Relaxed structures from a DFT study of the aqueous cleavage of the Hf-O bond of Hf(OH)3-OHf(OH)3 (a cluster model of HfO2) by OH⁻; no further explicit waters, hydrolysis

They can include metastable forms and fragments. Learned potentials proposed many of the starting structures.

The reactants' complex (7 H, 2 Hf and 8 O atoms, charge -1, singlet), relaxed in B3LYP-D4 in a continuum of water:
17
pbc="F F F"
O 0.365 -1.277 2.311
Hf -1 -1.869 0.983
O -0.642 -3.751 0.375
O -2.842 -1.818 1.786
O -0.734 -0.547 -0.428
Hf 0.405 1.068 -0.858
O 2.217 0.813 -1.789
O -0.465 1.319 -2.716
O 1.347 0.916 1.019
O -0.2 2.944 -0.278
H 0.829 -0.46 1.984
H 0.092 -4.016 -0.198
H -3.365 -1.018 1.931
H 2.996 0.665 -1.234
H -0.293 2.024 -3.353
H 1.999 1.536 1.371
H -0.71 3.473 -0.907

The products' complex (7 H, 2 Hf and 8 O atoms, charge -1, singlet), relaxed in B3LYP-D4 in a continuum of water:
17
pbc="F F F"
O -1.271 0.434 -1.807
Hf 0.364 -0.804 -1.743
O 0.165 -2.222 -0.276
O 0.725 -1.644 -3.546
O 1.8 0.28 -1.213
Hf -0.176 1.041 1.973
O -0.484 1.912 3.755
O 1.538 1.504 1.113
O -1.63 1.546 0.708
O -0.22 -0.943 2.152
H -2.095 0.096 -2.188
H -0.448 -2.958 -0.416
H 1.519 -1.472 -4.071
H 0.169 2.444 4.231
H 1.705 1.069 0.215
H -1.574 1.189 -0.213
H -0.086 -1.472 1.327
